Relaxed structures from a DFT study of Ir on Si's site in SiC (P63mc)

They can include metastable forms and reference structures, such as a clean host or a free molecule. Learned potentials proposed many of the starting structures, and made any amorphous part.

A periodic cell (C200IrSi199, net moment 1 μB), relaxed in DD-r2SCAN (15.1% exact exchange):
400
Lattice="15.3472 0 0 -7.6736 13.2911 0 0 0 20.0951" pbc="T T T"
Si -0.001 0 -0.001
Si 3.069 0 -0.001
Si -1.536 2.658 -0.001
Si 1.534 2.659 -0.001
Si 4.604 2.658 -0.001
Si -0.001 5.317 -0.001
Si 3.069 5.317 -0.001
C 9.208 5.221 1.824
C -4.521 8.023 1.823
C 7.59 8.023 1.824
C -0.001 0.002 1.884
C 3.069 0.002 1.884
C 6.14 0 1.882
C 12.276 0 1.882
C 7.67 2.645 1.879
C 10.745 2.645 1.879
C -1.534 2.658 1.884
C 1.534 2.659 1.884
C 4.603 2.658 1.884
C -3.068 5.315 1.885
C 0.001 5.316 1.884
C 3.068 5.316 1.884
C 6.136 5.316 1.886
C -1.522 7.979 1.879
C 1.534 7.977 1.882
C 4.59 7.979 1.879
C -6.139 10.636 1.886
C -3.06 10.643 1.879
C 0.001 10.634 1.882
C 3.067 10.634 1.882
C 6.128 10.643 1.879
C 1.534 13.29 1.882
Si 0 1.773 2.513
Si 3.068 1.773 2.513
Si 6.135 1.768 2.513
Si 9.208 1.768 2.513
Si 12.281 1.768 2.513
Si -1.532 4.429 2.514
Si 1.534 4.43 2.513
Si 4.6 4.429 2.514
Si 7.656 4.41 2.521
Si 10.76 4.41 2.521
Si -3.043 7.085 2.521
Si 0.005 7.088 2.513
Si 3.063 7.088 2.513
Si 6.112 7.085 2.522
Ir 9.208 7.089 2.505
Si -1.531 9.75 2.513
Si 1.534 9.748 2.511
Si 4.599 9.75 2.513
Si -4.595 9.772 2.521
Si 7.663 9.772 2.522
Si -6.139 12.409 2.514
Si -3.068 12.411 2.513
Si 0 12.405 2.511
Si 3.068 12.405 2.512
Si 6.136 12.411 2.513
C -0.001 1.773 4.403
C 3.069 1.773 4.403
C 6.138 1.772 4.403
C 9.208 1.772 4.403
C 12.277 1.772 4.403
C -1.536 4.431 4.404
C 1.534 4.431 4.403
C 4.604 4.431 4.404
C 7.674 4.43 4.408
C 10.741 4.43 4.408
C -3.07 7.09 4.408
C 0 7.089 4.403
C 3.068 7.089 4.403
C 6.138 7.091 4.409
C -4.604 9.746 4.408
C -1.535 9.748 4.403
C 1.534 9.747 4.402
C 4.603 9.748 4.403
C 7.672 9.746 4.409
C -6.139 12.405 4.404
C -3.07 12.406 4.403
C 0 12.405 4.402
C 3.069 12.405 4.402
C 6.138 12.406 4.403
C 9.207 7.089 4.57
Si -0.001 0 5.025
Si 3.069 0 5.025
Si 6.139 0 5.024
Si 9.208 0 5.024
Si 12.277 0 5.024
Si -1.535 2.659 5.025
Si 1.534 2.659 5.024
Si 4.604 2.659 5.025
Si 7.673 2.657 5.027
Si 10.742 2.657 5.027
Si -3.071 5.318 5.029
Si -0.001 5.317 5.025
Si 3.069 5.317 5.025
Si 6.14 5.318 5.029
Si -1.534 7.976 5.027
Si 1.534 7.975 5.024
Si 4.602 7.976 5.027
Si -6.14 10.632 5.029
Si -3.069 10.634 5.027
Si 0 10.634 5.024
Si 3.068 10.634 5.024
Si 6.137 10.634 5.027
Si 9.208 5.311 5.058
Si -4.6 7.978 5.058
Si 7.668 7.978 5.058
C -0.001 0 6.909
C 3.069 0 6.909
C 6.138 0 6.908
C 9.208 0 6.908
C 12.277 0 6.908
C -1.536 2.659 6.909
C 1.534 2.659 6.908
C 4.604 2.659 6.909
C 7.673 2.657 6.911
C 10.742 2.657 6.911
C -3.07 5.317 6.912
C -0.001 5.317 6.909
C 3.069 5.317 6.909
C 6.139 5.317 6.912
C 9.208 5.302 6.938
C -4.592 7.982 6.938
C -1.534 7.976 6.911
C 1.534 7.975 6.908
C 4.602 7.976 6.911
C 7.66 7.982 6.938
C -6.139 10.633 6.912
C -3.068 10.634 6.911
C 0 10.633 6.908
C 3.068 10.633 6.908
C 6.136 10.634 6.911
Si 1.534 0.886 7.537
Si 4.604 0.886 7.537
Si 7.673 0.885 7.538
Si 10.743 0.885 7.538
Si 13.812 0.886 7.537
Si -0.001 3.545 7.537
Si 3.069 3.545 7.537
Si 6.139 3.544 7.539
Si 12.277 3.544 7.539
Si -1.535 6.203 7.539
Si 1.534 6.203 7.537
Si 4.603 6.203 7.539
Si 7.672 6.203 7.547
Si 10.743 6.203 7.547
Si 0.001 8.861 7.538
Si 3.068 8.861 7.538
Si 9.208 8.862 7.547
Si -4.604 11.519 7.539
Si -1.535 11.52 7.538
Si 1.534 11.519 7.537
Si 4.603 11.52 7.538
Si 7.672 11.519 7.539
Si 9.208 3.537 7.551
Si -3.063 8.865 7.551
Si 6.132 8.865 7.551
C 1.534 0.887 9.426
C 4.604 0.886 9.427
C 7.673 0.885 9.427
C 10.743 0.885 9.427
C 13.812 0.886 9.427
C -0.001 3.545 9.426
C 3.069 3.545 9.426
C 6.139 3.544 9.428
C 9.208 3.539 9.437
C 12.277 3.544 9.428
C -1.535 6.203 9.428
C 1.534 6.203 9.427
C 4.603 6.203 9.428
C 7.672 6.202 9.435
C 10.743 6.202 9.435
C -3.065 8.864 9.437
C 0 8.861 9.427
C 3.068 8.861 9.427
C 6.133 8.864 9.437
C 9.208 8.862 9.435
C -4.604 11.519 9.428
C -1.535 11.52 9.427
C 1.534 11.519 9.427
C 4.603 11.52 9.427
C 7.672 11.519 9.428
Si -0.001 0.001 10.047
Si 3.069 0.001 10.047
Si 6.138 0 10.048
Si 9.208 0 10.048
Si 12.277 0 10.048
Si -1.535 2.658 10.047
Si 1.534 2.659 10.047
Si 4.603 2.658 10.047
Si 0 5.317 10.047
Si 3.069 5.317 10.047
Si 1.534 7.975 10.048
Si 0 10.634 10.048
Si 3.068 10.634 10.048
Si 7.672 2.656 10.051
Si 10.743 2.656 10.051
Si -3.069 5.316 10.05
Si 6.137 5.316 10.05
Si 9.208 5.315 10.051
Si -4.603 7.976 10.051
Si -1.533 7.975 10.051
Si 4.601 7.975 10.051
Si 7.671 7.976 10.051
Si -6.139 10.634 10.05
Si -3.068 10.635 10.051
Si 6.137 10.635 10.051
C 0 0.001 11.931
C 3.069 0.001 11.931
C 6.138 0 11.931
C 9.208 0 11.931
C 12.277 0 11.931
C -1.535 2.658 11.931
C 1.534 2.659 11.931
C 4.603 2.658 11.931
C 7.672 2.657 11.933
C 10.744 2.657 11.933
C -3.069 5.316 11.933
C 0 5.316 11.931
C 3.068 5.316 11.931
C 6.137 5.316 11.933
C 9.208 5.316 11.934
C -4.604 7.975 11.934
C -1.534 7.975 11.933
C 1.534 7.975 11.931
C 4.602 7.975 11.933
C 7.672 7.975 11.934
C -6.139 10.635 11.933
C -3.07 10.635 11.933
C 0 10.633 11.931
C 3.069 10.633 11.931
C 6.138 10.635 11.933
Si 0 1.773 12.56
Si 3.069 1.773 12.56
Si 6.137 1.772 12.56
Si 9.208 1.772 12.56
Si 12.278 1.772 12.56
Si -1.534 4.43 12.559
Si 1.534 4.43 12.56
Si 4.603 4.43 12.56
Si 7.672 4.43 12.56
Si 10.743 4.43 12.56
Si -3.069 7.089 12.56
Si 0 7.088 12.56
Si 3.068 7.088 12.56
Si 6.137 7.089 12.56
Si 9.208 7.089 12.56
Si -4.605 9.748 12.56
Si -1.535 9.747 12.56
Si 1.534 9.747 12.559
Si 4.603 9.747 12.56
Si 7.673 9.748 12.56
Si -6.139 12.407 12.56
Si -3.07 12.407 12.56
Si -0.001 12.405 12.559
Si 3.069 12.405 12.559
Si 6.139 12.407 12.56
C 0 1.773 14.45
C 3.068 1.773 14.45
C 6.137 1.772 14.448
C 9.208 1.772 14.449
C 12.279 1.772 14.448
C -1.534 4.43 14.449
C 1.534 4.43 14.45
C 4.602 4.43 14.449
C 7.672 4.43 14.448
C 10.743 4.43 14.448
C -3.069 7.088 14.448
C 0.001 7.088 14.448
C 3.068 7.088 14.448
C 6.137 7.088 14.448
C 9.208 7.089 14.448
C -4.605 9.748 14.448
C -1.535 9.747 14.449
C 1.534 9.747 14.449
C 4.603 9.747 14.449
C 7.673 9.748 14.448
C -6.139 12.407 14.449
C -3.07 12.407 14.448
C -0.001 12.406 14.449
C 3.069 12.406 14.449
C 6.139 12.407 14.448
Si 0 0.001 15.07
Si 3.069 0.001 15.07
Si 6.138 0.001 15.069
Si 9.208 0 15.069
Si 12.278 0.001 15.069
Si -1.535 2.658 15.07
Si 1.534 2.659 15.071
Si 4.603 2.658 15.07
Si 7.671 2.658 15.067
Si 10.744 2.658 15.067
Si -3.068 5.316 15.067
Si 0 5.316 15.07
Si 3.068 5.316 15.07
Si 6.137 5.316 15.067
Si 9.208 5.316 15.066
Si -4.604 7.975 15.066
Si -1.534 7.974 15.067
Si 1.534 7.974 15.069
Si 4.602 7.974 15.067
Si 7.673 7.975 15.066
Si -6.139 10.635 15.067
Si -3.07 10.635 15.067
Si 0 10.633 15.069
Si 3.069 10.633 15.069
Si 6.138 10.635 15.067
C 7.67 2.657 16.949
C 10.745 2.656 16.949
C -3.067 5.315 16.949
C 6.136 5.315 16.949
C 9.208 5.315 16.948
C -4.603 7.976 16.948
C -1.532 7.974 16.949
C 4.601 7.974 16.949
C 7.671 7.976 16.948
C -6.139 10.636 16.949
C -3.07 10.637 16.949
C 6.138 10.637 16.949
C 0 0.001 16.955
C 3.069 0.001 16.955
C 6.138 0.001 16.953
C 9.208 0 16.953
C 12.278 0.001 16.953
C -1.535 2.658 16.955
C 1.534 2.659 16.955
C 4.603 2.658 16.955
C 0 5.316 16.955
C 3.068 5.316 16.955
C 1.534 7.975 16.953
C 0 10.633 16.953
C 3.069 10.633 16.953
Si 1.534 0.887 17.583
Si 4.604 0.886 17.583
Si 7.673 0.886 17.58
Si 10.743 0.886 17.58
Si 13.812 0.886 17.583
Si 0 3.545 17.583
Si 3.069 3.545 17.583
Si 6.138 3.544 17.581
Si 9.208 3.538 17.57
Si 12.277 3.544 17.581
Si -1.535 6.203 17.581
Si 1.534 6.203 17.583
Si 4.603 6.203 17.581
Si 7.67 6.201 17.572
Si 10.746 6.201 17.572
Si -3.064 8.864 17.57
Si 0 8.861 17.58
Si 3.068 8.861 17.58
Si 6.133 8.864 17.571
Si 9.208 8.865 17.572
Si -4.605 11.52 17.581
Si -1.535 11.52 17.58
Si 1.534 11.519 17.581
Si 4.603 11.52 17.58
Si 7.673 11.52 17.581
C 1.534 0.886 19.474
C 4.604 0.886 19.473
C 7.673 0.885 19.471
C 10.743 0.885 19.471
C 13.812 0.886 19.473
C -0.001 3.545 19.474
C 3.069 3.545 19.474
C 6.139 3.545 19.473
C 9.208 3.532 19.451
C 12.277 3.545 19.472
C -1.535 6.203 19.472
C 1.534 6.203 19.473
C 4.604 6.203 19.473
C 7.669 6.2 19.459
C 10.747 6.2 19.459
C -3.059 8.867 19.451
C 0.001 8.862 19.471
C 3.067 8.862 19.471
C 6.128 8.867 19.452
C 9.208 8.866 19.459
C -4.605 11.519 19.472
C -1.534 11.521 19.471
C 1.534 11.519 19.472
C 4.602 11.52 19.471
C 7.673 11.519 19.473
Si 6.139 0 20.092
Si 9.208 0 20.092
Si 12.277 0 20.092
Si 7.675 2.657 20.087
Si 10.741 2.657 20.087
Si -3.071 5.318 20.092
Si 6.14 5.318 20.092
Si 9.208 5.314 20.059
Si -4.602 7.976 20.059
Si -1.535 7.977 20.087
Si 1.534 7.976 20.092
Si 4.603 7.977 20.087
Si 7.671 7.976 20.059
Si -6.139 10.632 20.092
Si -3.068 10.633 20.087
Si 0 10.633 20.092
Si 3.069 10.633 20.092
Si 6.136 10.633 20.087

A periodic cell (C200IrSi199, charge -1, net moment 2 μB), relaxed in DD-r2SCAN (15.1% exact exchange):
400
Lattice="15.3472 0 0 -7.6736 13.2911 0 0 0 20.0951" pbc="T T T"
Si -0.001 0 -0.001
Si 3.069 0 -0.001
Si 6.139 0 -0.001
Si 9.208 0 0.001
Si 12.277 0 0
Si 1.534 2.659 -0.001
Si 4.604 2.659 -0.001
Si 10.742 2.658 0
Si -3.07 5.317 -0.001
Si 3.069 5.318 -0.001
Si 9.207 5.317 -0.001
Si -4.605 7.975 -0.001
Si 1.535 7.976 0
Si 4.604 7.975 0
Si 7.673 7.975 -0.001
Si 0.001 10.634 0
Si 3.069 10.634 0.001
Si 6.138 10.633 0
C -0.001 0 1.882
C 3.069 0 1.881
C 6.139 0 1.881
C 9.208 0.001 1.883
C 12.277 0.001 1.884
C 1.534 2.659 1.881
C 4.603 2.658 1.881
C 7.672 2.655 1.876
C 10.742 2.658 1.88
C 13.812 2.655 1.876
C -3.069 5.316 1.878
C 0.003 5.319 1.876
C 3.069 5.317 1.881
C 6.134 5.318 1.876
C 9.205 5.315 1.878
C -4.605 7.976 1.878
C -1.532 7.977 1.877
C 1.536 7.976 1.883
C 4.604 7.976 1.883
C 7.672 7.975 1.88
C -3.067 10.635 1.876
C 0.001 10.634 1.883
C 3.07 10.634 1.884
C 6.139 10.633 1.883
C 9.205 10.635 1.876
Si -0.001 1.773 2.511
Si 3.069 1.772 2.511
Si 6.138 1.772 2.511
Si 9.208 1.774 2.513
Si 12.277 1.775 2.513
Si -1.53 4.428 2.504
Si 1.534 4.431 2.511
Si 4.603 4.431 2.511
Si 7.666 4.427 2.505
Si 10.741 4.431 2.513
Si -3.066 7.091 2.507
Si 0 7.089 2.512
Si 3.07 7.089 2.513
Si 6.14 7.088 2.513
Si 9.206 7.088 2.512
Si -1.535 9.748 2.512
Si 1.535 9.748 2.514
Si 4.605 9.747 2.514
Si 7.674 9.746 2.513
Si -4.604 9.753 2.503
Si -6.139 12.405 2.511
Si -3.069 12.405 2.511
Si 0 12.406 2.513
Si 3.069 12.406 2.514
Si 6.139 12.406 2.513
C 0.001 1.771 4.399
C 3.068 1.772 4.4
C 6.135 1.77 4.398
C 9.208 1.774 4.402
C 12.277 1.775 4.402
C -1.522 4.425 4.378
C 1.536 4.43 4.399
C 4.6 4.429 4.398
C 7.658 4.422 4.377
C 10.741 4.43 4.395
C -3.06 7.094 4.385
C 0.002 7.089 4.4
C 3.07 7.089 4.402
C 6.139 7.088 4.402
C 9.205 7.089 4.394
C -1.533 9.749 4.4
C 1.536 9.748 4.403
C 4.605 9.747 4.403
C 7.674 9.746 4.402
C -4.603 9.761 4.378
C -6.14 12.407 4.399
C -3.069 12.407 4.399
C 0.001 12.407 4.402
C 3.07 12.407 4.403
C 6.139 12.406 4.402
Si 0.001 0.001 5.022
Si 3.069 0 5.022
Si 6.137 0.001 5.023
Si 9.208 0.004 5.025
Si 12.278 0.004 5.024
Si -1.533 2.663 5.018
Si 1.534 2.659 5.022
Si 4.603 2.658 5.022
Si 7.669 2.661 5.021
Si 10.742 2.668 5.027
Si -3.064 5.322 5.005
Si 0 5.316 5.023
Si 3.069 5.316 5.023
Si 6.138 5.312 5.022
Si 9.2 5.314 5.024
Si -4.599 7.977 5.003
Si -1.535 7.975 5.024
Si 1.535 7.975 5.025
Si 4.607 7.974 5.025
Si 7.679 7.97 5.027
Si -6.135 10.632 5.018
Si -3.071 10.633 5.023
Si 0 10.635 5.025
Si 3.071 10.634 5.024
Si 6.141 10.633 5.024
C -2.942 5.282 6.844
C -4.575 8.097 6.842
C 0.001 0.001 6.906
C 3.069 0.001 6.906
C 6.138 0 6.907
C 9.21 0.002 6.909
C 12.278 0.002 6.908
C 7.655 2.635 6.905
C -1.524 2.651 6.903
C 1.535 2.658 6.906
C 4.599 2.656 6.906
C 10.739 2.664 6.911
C 9.059 5.236 6.857
C 0.026 5.319 6.907
C 3.068 5.317 6.907
C 6.107 5.314 6.906
C -1.52 7.983 6.905
C 1.541 7.978 6.909
C 4.605 7.977 6.909
C 7.673 7.97 6.911
C -6.14 10.645 6.903
C 0.006 10.638 6.909
C 3.072 10.636 6.908
C 6.139 10.634 6.908
C -3.056 10.652 6.907
Si 1.535 0.887 7.534
Si 4.603 0.885 7.534
Si 7.668 0.881 7.535
Si 10.743 0.894 7.536
Si 13.815 0.886 7.535
Si 3.068 3.545 7.534
Si 6.133 3.543 7.534
Si 9.182 3.535 7.541
Si 12.287 3.543 7.535
Si 0.004 3.551 7.534
Si -1.518 6.212 7.539
Si 1.542 6.204 7.536
Si 4.595 6.202 7.535
Si 7.65 6.188 7.541
Ir 10.743 6.201 7.515
Si -3.054 8.868 7.538
Si 0.005 8.865 7.535
Si 3.073 8.863 7.536
Si 6.144 8.859 7.536
Si 9.209 8.868 7.534
Si -4.598 11.519 7.534
Si -1.531 11.525 7.535
Si 1.538 11.522 7.536
Si 4.606 11.521 7.536
Si 7.674 11.522 7.535
C 1.535 0.887 9.426
C 4.603 0.886 9.426
C 7.672 0.885 9.428
C 10.743 0.889 9.428
C 13.813 0.888 9.426
C 0.001 3.546 9.427
C 3.068 3.545 9.426
C 6.135 3.543 9.427
C 9.201 3.542 9.434
C 12.278 3.55 9.428
C -1.531 6.203 9.431
C 1.536 6.204 9.428
C 4.601 6.203 9.428
C 7.667 6.198 9.434
C -3.068 8.863 9.43
C 0.002 8.862 9.427
C 3.071 8.863 9.427
C 6.141 8.861 9.428
C 9.213 8.858 9.427
C -4.603 11.519 9.426
C -1.533 11.52 9.428
C 1.536 11.521 9.427
C 4.605 11.521 9.427
C 7.675 11.519 9.426
C 10.734 6.196 9.596
Si 0 0 10.045
Si 6.139 -0.001 10.047
Si 9.209 0.003 10.046
Si 12.277 0.003 10.045
Si -1.537 2.664 10.045
Si 1.533 2.659 10.045
Si 4.603 2.658 10.046
Si 7.672 2.659 10.049
Si 10.741 2.667 10.045
Si -0.002 5.319 10.047
Si 3.068 5.317 10.047
Si 6.138 5.316 10.049
Si -1.538 7.973 10.046
Si 1.535 7.976 10.046
Si 4.606 7.975 10.046
Si 7.679 7.969 10.045
Si -6.136 10.628 10.044
Si -3.069 10.629 10.047
Si 0 10.633 10.046
Si 3.07 10.634 10.046
Si 6.141 10.632 10.045
Si -4.605 13.29 10.045
Si -3.073 5.326 10.068
Si 9.205 5.316 10.074
Si -4.599 7.966 10.067
C 0 0 11.931
C 3.069 0 11.932
C 6.137 0 11.933
C 9.208 0.001 11.932
C 12.278 0.001 11.932
C -1.534 2.658 11.933
C 1.534 2.658 11.932
C 4.602 2.658 11.932
C 7.669 2.656 11.937
C 10.742 2.66 11.934
C 0.002 5.316 11.936
C 3.068 5.316 11.933
C 6.134 5.314 11.937
C -1.535 7.975 11.935
C 1.535 7.975 11.932
C 4.604 7.975 11.932
C 7.674 7.974 11.934
C -6.139 10.634 11.933
C -3.07 10.635 11.935
C 0 10.634 11.932
C 3.07 10.634 11.932
C 6.139 10.633 11.932
C -3.057 5.309 11.959
C 9.19 5.307 11.964
C -4.605 7.989 11.958
Si -0.001 1.772 12.558
Si 3.068 1.772 12.559
Si 6.137 1.771 12.56
Si 9.207 1.775 12.56
Si 12.277 1.775 12.559
Si -1.531 4.429 12.571
Si 1.534 4.431 12.56
Si 4.602 4.43 12.561
Si 7.666 4.427 12.574
Si 10.741 4.433 12.566
Si -3.071 7.088 12.565
Si -0.001 7.088 12.56
Si 3.069 7.089 12.559
Si 6.14 7.087 12.56
Si 9.209 7.087 12.566
Si -1.536 9.746 12.559
Si 1.534 9.747 12.558
Si 4.605 9.747 12.558
Si 7.675 9.746 12.559
Si -4.604 9.751 12.57
Si -6.14 12.405 12.558
Si -3.07 12.405 12.559
Si -0.001 12.406 12.559
Si 3.069 12.406 12.558
Si 6.138 12.405 12.558
C 1.535 9.747 14.45
C 4.604 9.747 14.45
C 3.069 12.405 14.45
C 6.138 12.405 14.45
C 0 1.772 14.45
C 3.068 1.772 14.45
C 6.137 1.771 14.452
C 9.207 1.773 14.452
C 12.278 1.773 14.451
C -1.53 4.428 14.46
C 1.535 4.43 14.451
C 4.602 4.43 14.452
C 7.666 4.427 14.463
C 10.742 4.43 14.458
C -3.069 7.089 14.457
C 0 7.088 14.452
C 3.069 7.089 14.45
C 6.138 7.088 14.452
C 9.207 7.089 14.458
C -1.535 9.748 14.452
C 7.673 9.747 14.451
C -4.605 9.752 14.46
C -6.14 12.406 14.45
C -3.07 12.406 14.451
C -0.001 12.406 14.45
Si 0 0 15.07
Si 3.069 0 15.07
Si 6.138 0 15.07
Si 9.208 0.001 15.07
Si 12.277 0.001 15.07
Si -1.534 2.657 15.073
Si 1.534 2.658 15.07
Si 4.603 2.658 15.071
Si 7.671 2.657 15.074
Si 10.742 2.659 15.072
Si -3.069 5.316 15.073
Si 0.001 5.316 15.073
Si 3.069 5.316 15.071
Si 6.136 5.316 15.074
Si 9.206 5.316 15.073
Si -4.605 7.976 15.073
Si -1.535 7.975 15.072
Si 1.534 7.975 15.07
Si 4.604 7.975 15.07
Si 7.673 7.975 15.072
Si -6.14 10.634 15.073
Si -3.07 10.635 15.073
Si -0.001 10.633 15.07
Si 3.069 10.633 15.07
Si 6.139 10.633 15.07
C -0.001 0 16.954
C 3.069 0 16.954
C 6.138 0 16.955
C 9.208 0 16.955
C 12.277 0 16.954
C -1.535 2.657 16.957
C 1.534 2.658 16.955
C 4.603 2.658 16.955
C 7.673 2.657 16.958
C 10.742 2.657 16.956
C -3.069 5.316 16.957
C 0.001 5.317 16.957
C 3.069 5.317 16.955
C 6.136 5.317 16.958
C 9.207 5.316 16.957
C -4.605 7.976 16.957
C -1.534 7.976 16.956
C 1.535 7.976 16.954
C 4.603 7.976 16.955
C 7.672 7.976 16.956
C -6.141 10.634 16.956
C -3.069 10.634 16.957
C 0 10.634 16.954
C 3.069 10.633 16.955
C 6.138 10.633 16.954
Si 1.534 0.886 17.583
Si 4.604 0.886 17.583
Si 7.673 0.885 17.584
Si 10.743 0.886 17.584
Si 13.812 0.885 17.583
Si 0 3.545 17.583
Si 3.069 3.545 17.583
Si 6.138 3.544 17.584
Si 9.208 3.544 17.584
Si 12.277 3.544 17.584
Si -1.535 6.203 17.584
Si 1.535 6.204 17.584
Si 4.603 6.204 17.584
Si 7.673 6.203 17.584
Si 10.742 6.203 17.584
Si -3.07 8.861 17.584
Si 0 8.862 17.583
Si 3.069 8.861 17.583
Si 6.138 8.861 17.584
Si 9.207 8.861 17.584
Si -4.605 11.519 17.583
Si -1.534 11.519 17.583
Si 1.535 11.519 17.583
Si 4.604 11.519 17.583
Si 7.672 11.52 17.583
C 1.534 0.886 19.472
C 4.604 0.886 19.472
C 7.674 0.884 19.472
C 10.743 0.886 19.473
C 13.812 0.885 19.472
C 0 3.545 19.472
C 3.069 3.545 19.472
C 6.138 3.544 19.472
C 9.208 3.544 19.472
C 12.277 3.544 19.472
C -1.535 6.203 19.472
C 1.535 6.204 19.472
C 4.602 6.204 19.472
C 7.672 6.203 19.472
C 10.742 6.203 19.472
C -3.069 8.861 19.472
C 0.001 8.862 19.472
C 3.069 8.862 19.473
C 6.138 8.862 19.473
C 9.207 8.861 19.472
C -4.605 11.519 19.472
C -1.533 11.52 19.471
C 1.535 11.519 19.473
C 4.604 11.519 19.473
C 7.672 11.52 19.471
Si -1.536 2.657 20.092
Si 7.673 2.657 20.093
Si 0.001 5.318 20.092
Si 6.137 5.318 20.093
Si -1.534 7.976 20.093
Si -3.068 10.634 20.092
Si 9.206 10.634 20.092
